Relaxed structures from a DFT study of these cases:
- tetrakis(dimethylamido)hafnium adsorbed on a full inhibitor layer of acetylacetone (enol) (bound by Hacac + OH* → C5H7O2* + H2O; 3.0 per nm²) on hydroxylated monoclinic ZrO2(-111), with 4.5 bridging OH per nm²
- the reaction O-H* + Hf(NMe2)4 → O-Hf(NMe2)3* + HNMe2 (Hf(NMe2)4 = tetrakis(dimethylamido)hafnium) at a full inhibitor layer of acetylacetone (enol) (bound by Hacac + OH* → C5H7O2* + H2O; 3.0 per nm²) on hydroxylated monoclinic ZrO2(-111), with 4.5 bridging OH per nm²
- the reaction [C5H7O2]* + Hf(NMe2)4 → NMe2* + [C5H7O2]Hf(NMe2)3* (Hf(NMe2)4 = tetrakis(dimethylamido)hafnium) at a full inhibitor layer of acetylacetone (enol) (bound by Hacac + OH* → C5H7O2* + H2O; 3.0 per nm²) on hydroxylated monoclinic ZrO2(-111), with 4.5 bridging OH per nm²
- tetrakis(dimethylamido)hafnium adsorbed on a full inhibitor layer of acetylacetone (enol) (bound by Hacac + OH* → C5H7O2* + H2O; 3.0 per nm²), less one molecule per cell, on hydroxylated monoclinic ZrO2(-111), with 4.5 bridging OH per nm²
- the reaction O-H* + Hf(NMe2)4 → O-Hf(NMe2)3* + HNMe2 (Hf(NMe2)4 = tetrakis(dimethylamido)hafnium) at a full inhibitor layer of acetylacetone (enol) (bound by Hacac + OH* → C5H7O2* + H2O; 3.0 per nm²), less one molecule per cell, on hydroxylated monoclinic ZrO2(-111), with 4.5 bridging OH per nm²
- the reaction [C5H7O2]* + Hf(NMe2)4 → NMe2* + [C5H7O2]Hf(NMe2)3* (Hf(NMe2)4 = tetrakis(dimethylamido)hafnium) at a full inhibitor layer of acetylacetone (enol) (bound by Hacac + OH* → C5H7O2* + H2O; 3.0 per nm²), less one molecule per cell, on hydroxylated monoclinic ZrO2(-111), with 4.5 bridging OH per nm²

They can include metastable forms and reference structures, such as a clean host or a free molecule. Learned potentials proposed many of the starting structures, and made any amorphous part.

A slab (C28H60HfN4O82Zr36), relaxed in r2SCAN+rVV10 with the first 45 atoms held:
211
Lattice="11.9703 0 0 -4.9808 11.1149 0 0 0 32.5" pbc="T T F"
H 0.136 2.003 6.001
H 6.455 5.707 6.001
H 0.808 9.414 6
H 7.439 2.711 6.131
H 1.79 6.416 6.131
H -3.862 10.115 6.135
O -0.314 2.757 6.399
O 6.005 6.461 6.4
O 0.357 10.167 6.4
O 7.946 3.331 6.665
O 2.297 7.037 6.664
O -3.355 10.739 6.665
O 10.665 0.424 7.316
O 5.014 4.129 7.315
O -0.636 7.834 7.316
O 4.149 0.677 7.63
O 8.146 0.699 7.563
Zr 9.684 2.355 7.648
O -1.501 4.382 7.631
O 2.496 4.404 7.561
Zr 4.033 6.059 7.648
O -3.155 8.109 7.562
O 4.819 8.087 7.63
Zr -1.617 9.764 7.648
Zr 3.741 2.632 8.046
Zr -1.91 6.337 8.046
Zr 4.411 10.042 8.046
Zr 6.226 0.108 8.101
Zr 0.575 3.813 8.1
Zr 6.894 7.518 8.101
O 1.751 2.014 8.175
O 8.07 5.719 8.178
O 2.42 9.424 8.178
Zr 0.501 0.4 8.405
Zr 6.821 4.106 8.405
Zr 1.17 7.811 8.405
O 5.89 2.14 8.743
O 0.24 5.845 8.743
O 6.559 9.55 8.743
O -0.659 2.231 9.026
O 5.661 5.936 9.027
O 0.01 9.641 9.027
O 8.57 3.07 9.241
O 2.919 6.775 9.241
O -2.731 10.48 9.241
O 3.804 3.027 9.987
O -1.85 6.71 9.977
O 4.471 10.425 9.979
O 6.673 0.195 10.316
O 1.037 3.896 10.319
O 7.345 7.596 10.311
O 0.244 0.313 10.545
O 6.564 4.026 10.544
O 0.911 7.723 10.544
Zr -0.085 5.731 10.84
Zr 6.222 9.447 10.843
Zr 5.543 2.051 10.876
O 4.245 0.466 11.031
O -1.401 4.168 11.039
O 4.917 7.872 11.032
Zr -0.263 2.336 11.172
Zr 6.042 6.04 11.177
Zr 0.391 9.754 11.18
Zr 8.628 3.539 11.258
Zr 2.971 7.264 11.255
Zr -2.673 10.964 11.259
O 9.749 1.724 11.418
O 4.101 5.451 11.439
O -1.563 9.139 11.416
Zr -2.872 7.567 11.548
Zr 8.42 0.162 11.555
Zr 2.807 3.852 11.597
O 1.818 1.863 11.859
O 8.118 5.558 11.87
O 2.455 9.284 11.857
O 7.307 1.996 12.084
O 1.664 5.699 12.089
O -4.004 9.4 12.085
O -1.115 6.623 12.407
O 5.186 10.289 12.428
O 4.543 2.917 12.472
O -0.201 2.792 13.177
O 6.14 6.551 13.222
O 0.441 10.218 13.21
O 8.986 3.626 13.478
O 3.313 7.393 13.467
O -2.312 11.032 13.455
O -3.206 7.467 13.638
O 8.102 0.074 13.651
O 2.448 3.753 13.699
Zr 1.552 1.744 13.994
Zr 7.862 5.446 13.987
Zr 2.184 9.195 14.003
O 0.217 0.175 14.124
O 6.577 3.867 14.173
O 0.905 7.578 14.224
Zr -3.584 9.465 14.246
Zr 7.7 2.052 14.3
Zr 2.056 5.769 14.259
Zr -1.098 7.01 14.349
Zr 5.235 10.733 14.364
Zr 4.571 3.331 14.505
O 0.103 5.179 14.643
O 5.781 1.472 14.725
Zr -1.252 3.605 14.78
O 4.088 5.372 14.797
Zr 5.008 7.316 14.78
O 6.489 8.906 14.822
O 9.78 1.559 14.93
O -1.569 8.95 14.93
Zr -0.636 11.003 14.86
O 3.302 1.752 15.107
O -2.36 5.496 15.072
O 3.974 9.207 15.092
O 0.507 2.538 15.681
O 1.121 9.94 15.657
O 6.758 6.129 15.786
O -3.13 10.548 16.12
H 1.019 3.075 16.293
O 7.975 2.683 16.392
O 2.123 6.271 16.357
H 1.265 9.903 16.603
O 5.042 3.72 16.656
H 11.448 0.679 16.815
O -1.473 3.863 16.926
O 4.566 7.399 16.94
H -0.226 7.833 16.914
O 4.332 0.022 17.115
C 7.032 6.037 17.066
H -2.906 6.583 17.148
H 7.952 7.952 17.118
H 6.509 10.031 17.089
H 2.992 11.079 17.139
H -0.267 6.07 17.234
C -3.584 11.03 17.203
C 1.675 6.982 17.304
H 6.481 0.874 17.364
C 8.289 2.023 17.428
C 6.907 10.993 17.424
C 0.189 7.019 17.531
C 8.112 6.956 17.54
C 7.508 0.777 17.714
C 5.253 4.356 17.702
C 3.918 7.873 17.911
C 10.421 3.174 17.985
C 6.352 5.24 17.952
C 3.646 0.397 18.109
C 2.531 7.729 18.121
C 2.245 0.446 18.179
C 9.359 2.322 18.287
H 0.519 2.952 18.407
H 11.616 0.058 18.463
H 3.595 3.366 18.641
H 8.169 7.018 18.625
H -0.069 7.253 18.565
H 4.688 9.728 18.611
H 7.54 0.499 18.769
C 4.243 4.225 18.813
H 3.629 5.133 18.797
C -0.386 3.281 18.927
C 4.691 8.679 18.923
H 6.559 5.426 18.999
H 2.102 8.236 18.977
H 5.727 8.343 18.951
H 1.797 0.798 19.099
H 5.156 1.534 19.11
H 9.44 1.734 19.192
H -0.238 4.329 19.2
C 4.427 0.759 19.348
H 8.854 4.88 19.544
H 0.008 10.995 19.676
H -0.509 2.685 19.831
H 4.712 4.167 19.798
H 4.246 8.623 19.917
H 3.787 1.098 20.162
H 1.732 5.519 20.222
H -1.882 5.883 20.329
C 9.17 5.316 20.501
H 1.767 3.861 20.836
H 8.387 6.028 20.813
H 11.541 0.355 20.891
H 7.812 3.019 20.887
C 1.715 4.91 21.14
H 9.983 1.015 21.421
N 9.382 4.299 21.505
H 0.409 7.224 21.455
H 2.636 5.147 21.697
C 10.991 0.759 21.757
C 8.173 3.551 21.781
N 0.528 5.164 21.923
H 1.662 1.244 21.977
H 7.358 4.206 22.128
N -0.322 1.915 22.317
C 0.446 6.552 22.327
Hf -0.907 3.853 22.543
H 5.923 11.057 22.489
H 8.345 2.806 22.567
C 1.014 1.615 22.788
H -0.456 6.736 22.92
H 1.309 6.857 22.938
H 1.496 2.514 23.197
H 1.015 0.854 23.583
H 9.336 5.822 24.07
N -1.368 4.204 24.504
C -2.226 5.288 24.932
H -0.237 2.62 25.294
H 8.893 4.922 25.527
C -0.872 3.443 25.63
H -1.687 6.018 25.557
H 10.277 3.006 26.219
H -0.279 4.066 26.317

A slab (C28H60HfN4O82Zr36), relaxed in r2SCAN+rVV10 with the first 45 atoms held:
211
Lattice="11.9703 0 0 -4.9808 11.1149 0 0 0 32.5" pbc="T T F"
H 0.136 2.003 6.001
H 6.455 5.707 6.001
H 0.808 9.414 6
H 7.439 2.711 6.131
H 1.79 6.416 6.131
H -3.862 10.115 6.135
O -0.314 2.757 6.399
O 6.005 6.461 6.4
O 0.357 10.167 6.4
O 7.946 3.331 6.665
O 2.297 7.037 6.664
O -3.355 10.739 6.665
O 10.665 0.424 7.316
O 5.014 4.129 7.315
O -0.636 7.834 7.316
O 4.149 0.677 7.63
O 8.146 0.699 7.563
Zr 9.684 2.355 7.648
O -1.501 4.382 7.631
O 2.496 4.404 7.561
Zr 4.033 6.059 7.648
O -3.155 8.109 7.562
O 4.819 8.087 7.63
Zr -1.617 9.764 7.648
Zr 3.741 2.632 8.046
Zr -1.91 6.337 8.046
Zr 4.411 10.042 8.046
Zr 6.226 0.108 8.101
Zr 0.575 3.813 8.1
Zr 6.894 7.518 8.101
O 1.751 2.014 8.175
O 8.07 5.719 8.178
O 2.42 9.424 8.178
Zr 0.501 0.4 8.405
Zr 6.821 4.106 8.405
Zr 1.17 7.811 8.405
O 5.89 2.14 8.743
O 0.24 5.845 8.743
O 6.559 9.55 8.743
O -0.659 2.231 9.026
O 5.661 5.936 9.027
O 0.01 9.641 9.027
O 8.57 3.07 9.241
O 2.919 6.775 9.241
O -2.731 10.48 9.241
O 3.804 3.028 9.986
O -1.852 6.71 9.977
O 4.472 10.423 9.979
O 6.672 0.195 10.316
O 1.036 3.895 10.319
O 7.346 7.597 10.311
O 0.244 0.312 10.546
O 6.564 4.028 10.543
O 0.91 7.724 10.543
Zr -0.085 5.732 10.84
Zr 6.225 9.445 10.843
Zr 5.541 2.051 10.873
O 4.243 0.465 11.028
O -1.4 4.169 11.039
O 4.918 7.872 11.033
Zr -0.265 2.336 11.174
Zr 6.043 6.041 11.18
Zr 0.39 9.754 11.178
Zr 8.628 3.543 11.257
Zr 2.972 7.265 11.255
Zr -2.674 10.963 11.261
O 9.747 1.725 11.418
O 4.103 5.45 11.442
O -1.563 9.139 11.416
Zr 8.421 0.161 11.552
Zr 2.806 3.852 11.594
Zr -2.873 7.567 11.552
O 1.813 1.864 11.861
O 8.117 5.561 11.874
O 2.455 9.283 11.855
O 7.307 1.998 12.08
O 1.665 5.7 12.085
O -4.004 9.396 12.091
O -1.115 6.627 12.407
O 5.189 10.29 12.427
O 4.54 2.911 12.467
O -0.209 2.785 13.185
O 6.143 6.558 13.228
O 0.442 10.223 13.208
O 8.988 3.629 13.472
O 3.312 7.394 13.467
O -2.314 11.03 13.453
O 8.101 0.074 13.645
O -3.203 7.464 13.646
O 2.448 3.753 13.693
Zr 1.55 1.745 13.996
Zr 7.861 5.446 13.993
Zr 2.184 9.197 14.001
O 0.223 0.167 14.136
O 6.567 3.878 14.154
O 0.905 7.579 14.228
Zr 7.7 2.056 14.279
Zr 2.053 5.766 14.255
Zr -1.097 7.005 14.35
Zr -3.58 9.464 14.258
Zr 5.238 10.73 14.363
Zr 4.568 3.335 14.498
O 0.096 5.174 14.619
O 5.793 1.485 14.738
Zr -1.259 3.598 14.79
O 4.087 5.375 14.792
Zr 5.008 7.316 14.784
O 6.491 8.904 14.835
O 9.777 1.55 14.928
O -1.566 8.953 14.93
Zr -0.635 11.003 14.856
O 3.306 1.751 15.093
O -2.357 5.486 15.079
O 3.974 9.21 15.088
O 0.491 2.532 15.675
O 1.12 9.943 15.656
O 6.768 6.128 15.81
O -3.1 10.559 16.135
O 8.064 2.839 16.315
H 0.95 2.98 16.389
O 2.106 6.25 16.357
H 1.3 9.96 16.596
O 4.975 3.72 16.659
H -0.244 7.92 16.802
H 11.445 0.7 16.867
O 4.526 7.402 16.935
H 8.007 0.138 17.011
O -1.331 3.939 16.977
O 4.362 0.079 17.095
C 7.026 5.981 17.09
H -0.32 6.141 17.096
H 9.087 6.388 17.095
H 6.579 10.053 17.126
H 6.509 1.032 17.24
C 1.627 7.026 17.236
C -3.547 11.108 17.19
H 8.081 7.82 17.32
C 8.315 2.183 17.377
C 0.136 7.084 17.411
C 6.953 11.026 17.456
C 7.53 0.93 17.607
C 8.192 6.766 17.599
C 5.128 4.415 17.679
C 3.852 7.946 17.852
C 3.68 0.582 18.036
C 6.26 5.244 17.958
C 2.459 7.823 18.029
C 2.28 0.635 18.1
C 10.362 3.411 18.087
C 9.3 2.525 18.309
H -0.152 7.308 18.439
H 4.666 9.824 18.416
H 11.691 0.074 18.505
H 3.358 3.558 18.541
H 3.478 5.327 18.621
H 7.541 0.613 18.651
C 4.037 4.391 18.719
H 8.323 6.675 18.678
H 2.006 8.392 18.832
C 4.602 8.812 18.827
H 5.145 1.883 18.876
H 0.198 4.246 18.885
H 5.619 8.437 18.942
H 1.832 1.062 18.988
H 6.449 5.423 19.01
C 4.474 1.091 19.212
C -0.705 3.753 19.245
H -1.879 8.947 19.172
H 9.286 1.999 19.256
H 5.101 0.281 19.59
H 4.438 4.353 19.733
H -0.435 2.858 19.811
H 4.105 8.872 19.796
H -1.229 4.421 19.938
H 3.843 1.466 20.016
H 7.728 8.557 19.972
C -1.605 8.999 20.237
H -0.561 8.687 20.336
H 8.189 4.144 20.351
H -1.665 10.057 20.528
H 0.099 6.261 20.567
H 7.632 5.724 20.913
C -3.839 8.635 20.992
N -2.466 8.181 21.062
C 8.017 4.756 21.249
H 1.53 7.107 21.165
H -3.934 9.69 21.297
C 0.79 6.331 21.417
H 1.325 5.37 21.471
H 9.918 2.953 21.738
H 7.485 8.046 21.653
H 7.222 4.268 21.836
N 9.224 4.935 22.031
Hf -1.941 6.765 22.436
C 9.722 3.677 22.543
N 0.076 6.634 22.641
H -1.313 3.826 23.091
H 9.001 3.206 23.228
H 1.708 7.54 23.633
C 0.959 6.747 23.778
H -2.102 9.297 23.875
H 1.512 5.812 23.959
N -2.703 7.313 24.236
C -2.621 8.705 24.636
H 0.388 6.98 24.678
H -3.617 9.149 24.78
H 8.499 5.475 24.879
C 8.56 6.513 25.21
H 7.533 6.878 25.368
H -2.07 8.824 25.581
H -2.91 6.529 26.19

A slab (C28H60HfN4O82Zr36), relaxed in r2SCAN+rVV10 with the first 45 atoms held:
211
Lattice="11.9703 0 0 -4.9808 11.1149 0 0 0 32.5" pbc="T T F"
H 0.136 2.003 6.001
H 6.455 5.707 6.001
H 0.808 9.414 6
H 7.439 2.711 6.131
H 1.79 6.416 6.131
H -3.862 10.115 6.135
O -0.314 2.757 6.399
O 6.005 6.461 6.4
O 0.357 10.167 6.4
O 7.946 3.331 6.665
O 2.297 7.037 6.664
O -3.355 10.739 6.665
O 10.665 0.424 7.316
O 5.014 4.129 7.315
O -0.636 7.834 7.316
O 4.149 0.677 7.63
O 8.146 0.699 7.563
Zr 9.684 2.355 7.648
O -1.501 4.382 7.631
O 2.496 4.404 7.561
Zr 4.033 6.059 7.648
O -3.155 8.109 7.562
O 4.819 8.087 7.63
Zr -1.617 9.764 7.648
Zr 3.741 2.632 8.046
Zr -1.91 6.337 8.046
Zr 4.411 10.042 8.046
Zr 6.226 0.108 8.101
Zr 0.575 3.813 8.1
Zr 6.894 7.518 8.101
O 1.751 2.014 8.175
O 8.07 5.719 8.178
O 2.42 9.424 8.178
Zr 0.501 0.4 8.405
Zr 6.821 4.106 8.405
Zr 1.17 7.811 8.405
O 5.89 2.14 8.743
O 0.24 5.845 8.743
O 6.559 9.55 8.743
O -0.659 2.231 9.026
O 5.661 5.936 9.027
O 0.01 9.641 9.027
O 8.57 3.07 9.241
O 2.919 6.775 9.241
O -2.731 10.48 9.241
O 3.805 3.029 9.987
O -1.849 6.714 9.976
O 4.473 10.425 9.977
O 6.672 0.196 10.316
O 1.037 3.896 10.32
O 7.345 7.596 10.31
O 0.243 0.314 10.547
O 6.564 4.027 10.545
O 0.91 7.724 10.544
Zr -0.085 5.734 10.84
Zr 6.225 9.446 10.842
Zr 5.541 2.052 10.872
O 4.242 0.465 11.024
O -1.4 4.168 11.031
O 4.918 7.871 11.029
Zr -0.266 2.338 11.178
Zr 6.042 6.041 11.179
Zr 0.389 9.756 11.179
Zr 8.63 3.546 11.257
Zr 2.972 7.266 11.257
Zr -2.674 10.965 11.263
O 9.748 1.726 11.423
O 4.102 5.449 11.445
O -1.562 9.14 11.422
Zr 8.422 0.16 11.55
Zr 2.804 3.851 11.597
Zr -2.873 7.565 11.551
O 1.812 1.866 11.863
O 8.117 5.564 11.871
O 2.453 9.286 11.855
O 7.309 1.998 12.081
O 1.664 5.7 12.087
O -4.003 9.396 12.087
O -1.122 6.617 12.409
O 5.184 10.284 12.426
O 4.537 2.904 12.471
O -0.204 2.806 13.188
O 6.145 6.561 13.229
O 0.446 10.241 13.211
O 8.995 3.636 13.469
O 3.315 7.395 13.464
O -2.313 11.035 13.456
O 8.105 0.075 13.644
O -3.201 7.469 13.647
O 2.452 3.759 13.698
Zr 1.552 1.751 13.999
Zr 7.864 5.449 13.992
Zr 2.187 9.202 14.001
O 0.218 0.175 14.107
O 6.568 3.881 14.126
O 0.897 7.594 14.188
Zr 7.703 2.061 14.269
Zr 2.05 5.777 14.256
Zr -3.585 9.47 14.251
Zr -1.097 7.014 14.35
Zr 5.237 10.731 14.362
Zr 4.573 3.339 14.499
O 0.104 5.19 14.645
O 5.806 1.494 14.761
Zr -1.26 3.604 14.8
O 4.086 5.376 14.808
Zr 5.006 7.316 14.782
O 6.489 8.909 14.829
O 9.776 1.554 14.93
O -1.563 8.965 14.931
Zr -0.63 11.004 14.859
O 3.311 1.75 15.098
O -2.357 5.494 15.083
O 3.973 9.209 15.089
O 0.49 2.525 15.675
O 1.129 9.949 15.666
O 6.768 6.11 15.809
O -3.158 10.549 16.13
O 8.12 2.925 16.278
O 2.142 6.378 16.322
H 0.93 2.976 16.4
H 1.34 10.039 16.596
O 5.04 3.704 16.65
H 11.425 0.717 16.823
H -0.178 7.989 16.808
O 4.603 7.421 16.944
O -1.261 3.974 16.978
O 4.324 0.035 17.117
H 7.943 0.29 17.146
C 7.025 5.997 17.089
H -2.902 6.488 17.119
H 6.476 10.069 17.112
H -0.253 6.228 17.175
C -3.606 11.054 17.205
H 6.458 1.232 17.261
C 1.693 7.111 17.254
H 7.998 7.883 17.257
C 8.293 2.344 17.394
C 6.884 11.031 17.436
C 0.207 7.182 17.452
C 8.147 6.85 17.587
C 7.463 1.128 17.672
C 5.187 4.373 17.69
C 3.953 7.913 17.904
C 6.29 5.238 17.969
C 3.632 0.427 18.1
C 10.355 3.543 18.11
C 2.557 7.837 18.08
C 2.23 0.484 18.166
C 9.241 2.732 18.351
H 11.604 0.107 18.477
H -0.065 7.446 18.475
H 3.479 3.411 18.566
H 3.489 5.185 18.633
H 7.432 0.88 18.734
C 4.107 4.285 18.736
H 8.25 6.815 18.672
H 4.636 9.728 18.798
H 2.134 8.36 18.93
H 5.793 8.39 18.892
H 0.315 3.675 19.011
H 6.465 5.439 19.021
C 4.737 8.65 18.959
H 1.786 0.853 19.082
H 5.076 1.649 19.095
C 4.409 0.819 19.333
H 9.146 2.312 19.345
C -0.721 3.92 19.261
H -0.765 5.004 19.398
H 0.06 11.094 19.632
H 4.512 4.281 19.75
H 4.357 8.429 19.957
H 6.91 3.052 20.069
H 3.764 1.102 20.165
H -1.007 3.434 20.195
H 8.589 4.832 20.205
H 9.393 0.529 20.862
H 0.74 1.912 20.989
C 6.906 2.995 21.168
H 3.051 10.556 21.152
C 8.506 4.765 21.299
H 6.682 1.964 21.458
H 6.076 3.629 21.522
H 7.743 5.491 21.623
H 4.696 10.071 21.616
C 3.999 10.921 21.581
H -0.2 0.614 21.746
N 8.171 3.422 21.725
H 9.464 5.084 21.724
C 0.314 1.558 21.942
H 0.493 4.25 21.895
N -0.588 2.53 22.517
H 1.16 1.343 22.613
C 0.09 3.777 22.805
N 8.793 0.411 22.883
Hf 9.388 2.342 22.955
H -0.593 4.493 23.277
H 0.933 3.628 23.497
H 2.256 10.247 23.518
C 3.242 10.612 23.843
H 3.881 9.728 23.991
H 7.248 4.007 24.502
N 9.091 3.069 24.829
H 3.12 11.108 24.807
C 7.976 3.859 25.302
H -1.027 2.308 25.471
H 8.301 4.85 25.654
C 10.094 2.88 25.858
H 7.463 3.37 26.144
H -1.488 3.841 26.229
H 9.691 2.335 26.725

A slab (C20H36O82Zr36), relaxed in r2SCAN+rVV10 with the first 45 atoms held:
174
Lattice="11.9703 0 0 -4.9808 11.1149 0 0 0 27.5" pbc="T T F"
H 0.136 2.003 6.001
H 6.455 5.707 6.001
H 0.808 9.414 6
H 7.439 2.711 6.131
H 1.79 6.416 6.131
H -3.862 10.115 6.135
O -0.314 2.757 6.399
O 6.005 6.461 6.4
O 0.357 10.167 6.4
O 7.946 3.331 6.665
O 2.297 7.037 6.664
O -3.355 10.739 6.665
O 10.665 0.424 7.316
O 5.014 4.129 7.315
O -0.636 7.834 7.316
O 4.149 0.677 7.63
O 8.146 0.699 7.563
Zr 9.684 2.355 7.648
O -1.501 4.382 7.631
O 2.496 4.404 7.561
Zr 4.033 6.059 7.648
O -3.155 8.109 7.562
O 4.819 8.087 7.63
Zr -1.617 9.764 7.647
Zr 3.741 2.632 8.046
Zr -1.91 6.337 8.046
Zr 4.411 10.042 8.046
Zr 6.226 0.108 8.101
Zr 0.575 3.813 8.1
Zr 6.894 7.518 8.101
O 1.751 2.014 8.175
O 8.07 5.719 8.178
O 2.42 9.424 8.178
Zr 0.501 0.4 8.405
Zr 6.821 4.106 8.405
Zr 1.17 7.811 8.405
O 5.89 2.14 8.743
O 0.24 5.845 8.743
O 6.559 9.55 8.743
O -0.659 2.231 9.026
O 5.661 5.936 9.027
O 0.01 9.641 9.027
O 8.57 3.07 9.241
O 2.919 6.775 9.241
O -2.731 10.48 9.241
O 3.804 3.029 9.986
O -1.849 6.713 9.976
O 4.473 10.425 9.977
O 6.672 0.195 10.315
O 1.037 3.896 10.32
O 7.345 7.596 10.31
O 0.244 0.314 10.546
O 6.564 4.028 10.543
O 0.91 7.724 10.543
Zr -0.085 5.733 10.84
Zr 6.225 9.445 10.842
Zr 5.54 2.052 10.872
O 4.242 0.465 11.023
O -1.401 4.169 11.031
O 4.918 7.871 11.03
Zr -0.266 2.339 11.179
Zr 6.043 6.041 11.181
Zr 0.389 9.755 11.178
Zr 8.629 3.546 11.255
Zr 2.972 7.265 11.255
Zr -2.675 10.965 11.261
O 9.748 1.727 11.422
O 4.103 5.449 11.444
O -1.562 9.14 11.42
Zr 8.422 0.161 11.548
Zr -2.872 7.566 11.549
Zr 2.805 3.852 11.595
O 1.812 1.866 11.862
O 8.118 5.563 11.871
O 2.454 9.284 11.854
O 7.309 1.999 12.078
O 1.665 5.701 12.086
O -4.003 9.396 12.085
O -1.12 6.617 12.408
O 5.184 10.286 12.424
O 4.536 2.904 12.467
O -0.207 2.803 13.189
O 6.145 6.56 13.228
O 0.446 10.237 13.208
O 8.996 3.636 13.472
O 3.317 7.395 13.465
O -2.312 11.035 13.453
O 8.104 0.076 13.642
O -3.202 7.466 13.645
O 2.451 3.758 13.696
Zr 1.551 1.75 13.997
Zr 7.864 5.447 13.992
Zr 2.187 9.2 13.998
O 0.217 0.173 14.108
O 6.566 3.88 14.121
O 0.899 7.59 14.192
Zr -3.584 9.468 14.249
Zr 7.703 2.061 14.266
Zr 2.052 5.775 14.256
Zr -1.097 7.011 14.349
Zr 5.237 10.732 14.36
Zr 4.572 3.34 14.497
O 0.103 5.186 14.646
O 5.804 1.492 14.751
Zr -1.26 3.605 14.805
O 4.086 5.375 14.804
Zr 5.007 7.317 14.784
O 6.489 8.907 14.824
O 9.775 1.551 14.93
O -1.564 8.961 14.927
Zr -0.632 11.006 14.855
O 3.31 1.751 15.096
O -2.356 5.492 15.085
O 3.973 9.21 15.087
O 0.492 2.528 15.674
O 1.126 9.948 15.659
O 6.769 6.113 15.806
O -3.148 10.551 16.122
O 8.111 2.92 16.277
O 2.143 6.36 16.327
H 0.936 2.978 16.396
O 5.044 3.703 16.64
H 1.323 10.005 16.595
H 11.431 0.719 16.806
H -0.185 7.961 16.795
O 4.6 7.426 16.949
O -1.276 3.955 16.996
O 4.325 0.034 17.107
H 7.927 0.273 17.068
C 7.032 5.992 17.086
H -2.894 6.482 17.118
H 6.489 10.072 17.092
H 6.447 1.21 17.235
H -0.255 6.206 17.181
C -3.6 11.062 17.193
C 1.69 7.097 17.253
H 8.007 7.878 17.257
C 8.283 2.316 17.381
C 0.202 7.163 17.448
C 6.891 11.035 17.418
C 7.456 1.093 17.63
C 8.154 6.844 17.585
C 5.198 4.364 17.682
C 3.941 7.935 17.894
C 6.305 5.224 17.962
C 3.635 0.435 18.089
C 10.347 3.493 18.119
C 2.546 7.838 18.072
C 2.234 0.498 18.153
C 9.23 2.683 18.347
H 11.606 0.108 18.458
H -0.074 7.439 18.467
H 3.511 3.383 18.574
H 3.484 5.155 18.602
H 7.437 0.806 18.681
C 4.121 4.272 18.73
H 8.258 6.806 18.668
H 4.635 9.793 18.666
H 2.115 8.372 18.91
H 5.76 8.449 18.898
C 4.709 8.731 18.918
H 0.308 3.485 19.028
H 6.498 5.405 19.013
H 1.788 0.871 19.065
H 5.109 1.622 19.083
C 4.414 0.817 19.323
H 9.147 2.217 19.32
C -0.705 3.819 19.269
H -0.66 4.905 19.388
H 0.033 11.074 19.637
H 4.52 4.299 19.745
H 4.3 8.6 19.92
H 3.772 1.127 20.146
H -1.025 3.37 20.208
